Relaxed surfaces of MgNiZn2Ir4 (Pmm2)

Miller indices refer to the conventional cell with roughly a = 2.7 Å, b = 8.6 Å, c = 4.7 Å. A slab's termination, or an adsorbate's site, needn't be the most stable one. Unless it was free, the lattice is the bulk crystal's, which may come from another functional.

A (010) slab (8 Ir, 2 Mg, 2 Ni and 4 Zn atoms, net moment 3.2 μB), relaxed in r2SCAN with the first 8 atoms held:
16
Lattice="2.7529 0 0 0 4.7586 0 0 0 29.1191" pbc="T T F"
Mg 0 0.044 11.374
Ni 1.376 2.377 11.374
Ir 0 3.113 13.445
Ir 1.376 0.812 13.531
Zn 1.376 2.413 15.588
Zn 0 4.704 15.588
Ir 1.376 0.812 17.644
Ir 0 3.113 17.73
Zn 1.376 2.393 7.092
Zn 0 4.737 7.167
Ir 1.376 0.845 9.233
Ir 0 3.124 9.295
Mg 0 0.043 19.81
Ni 1.376 2.356 19.827
Ir 0 3.144 21.818
Ir 1.376 0.832 21.933

A (001) slab (12 Ir, 3 Mg, 3 Ni and 6 Zn atoms, net moment 2.1 μB), relaxed in r2SCAN with the first 8 atoms held:
24
Lattice="2.7529 0 0 0 8.4277 0 0 0 27.005" pbc="T T F"
Zn 0 4.214 11.919
Mg 0 0 12.017
Ir 1.376 2.158 12.786
Ir 1.376 6.27 12.786
Ni 1.376 0 14.35
Zn 1.376 4.214 14.386
Ir 0 2.071 15.086
Ir 0 6.356 15.086
Mg 0 0 7.215
Zn 0 4.214 7.151
Ir 1.376 2.165 8.047
Ir 1.376 6.263 8.047
Ni 1.376 0 9.575
Zn 1.376 4.214 9.645
Ir 0 2.064 10.302
Ir 0 6.364 10.302
Zn 0 4.214 16.721
Mg 0 0 16.893
Ir 1.376 2.196 17.528
Ir 1.376 6.232 17.528
Ni 1.376 0 19.378
Ir 0 2.056 19.668
Ir 0 6.372 19.668
Zn 1.376 4.214 20.054

A (111) slab (20 Ir, 5 Mg, 5 Ni and 10 Zn atoms, net moment 6.6 μB), relaxed in r2SCAN with the first 16 atoms held:
40
Lattice="5.4975 0 0 1.3785 8.7581 0 0 0 24.8839" pbc="T T F"
Ir 1.392 6.247 10.633
Ir 4.073 6.341 10.619
Zn 2.778 4.05 10.845
Zn 5.45 4.062 10.802
Ir 2.695 1.569 11.746
Ir 5.511 1.641 11.807
Ni 2.746 8.11 11.974
Mg 5.536 8.104 11.996
Ir 5.511 5.599 12.926
Ir 2.695 5.692 12.912
Zn 1.399 3.402 13.138
Zn 4.071 3.414 13.095
Ir 1.316 0.921 14.039
Ir 4.133 0.993 14.1
Ni 1.368 7.462 14.267
Mg 4.157 7.455 14.289
Mg 1.433 0.183 6.998
Ir 5.53 2.547 7.406
Ir 2.705 2.591 7.371
Zn 1.331 4.815 7.503
Ni 4.074 0.49 7.623
Zn 4.143 4.741 7.649
Ir 2.736 6.718 8.453
Ir 5.485 6.877 8.46
Ir 4.092 2.222 9.549
Ir 1.401 2.301 9.517
Mg 0.114 0.02 9.65
Ni 4.097 8.737 9.631
Ir 1.381 5.111 15.224
Zn 2.706 2.753 15.297
Ir 4.108 5.01 15.256
Zn 5.522 2.802 15.389
Ir 5.501 0.312 16.278
Ir 2.736 0.355 16.342
Ni 5.55 6.919 16.432
Mg 2.789 6.842 17.057
Ir 2.725 4.157 17.341
Ir 5.499 4.394 17.366
Zn 1.31 2.051 17.724
Zn 4.169 2.063 17.696
